Relaxed crystal structures

MnMoTeO6 (P21212), relaxed in r2SCAN+U+rVV10:
{"group": "P2_12_12", "cell": {"a": 5.111, "b": 5.279, "c": 8.885}, "sites": [["Mn", "2a", 0, 0, 0.0222], ["Mo", "2b", 0, 0.5, 0.6864], ["Te", "2b", 0, 0.5, 0.2537], ["O", "4c", 0.1614, 0.2943, 0.5699], ["O", "4c", 0.2136, 0.6767, 0.1144], ["O", "4c", 0.2503, 0.1869, 0.2091]]}

YMoO3 (Pnma), relaxed in HSE06+D3:
{"group": "Pnma", "cell": {"a": 5.759, "b": 7.68, "c": 5.325}, "sites": [["Y", "4c", 0.0728, 0.25, 0.4773], ["Mo", "4a", 0, 0, 0], ["O", "4c", 0.4372, 0.25, 0.6367], ["O", "8d", 0.1925, 0.5635, 0.6826]]}
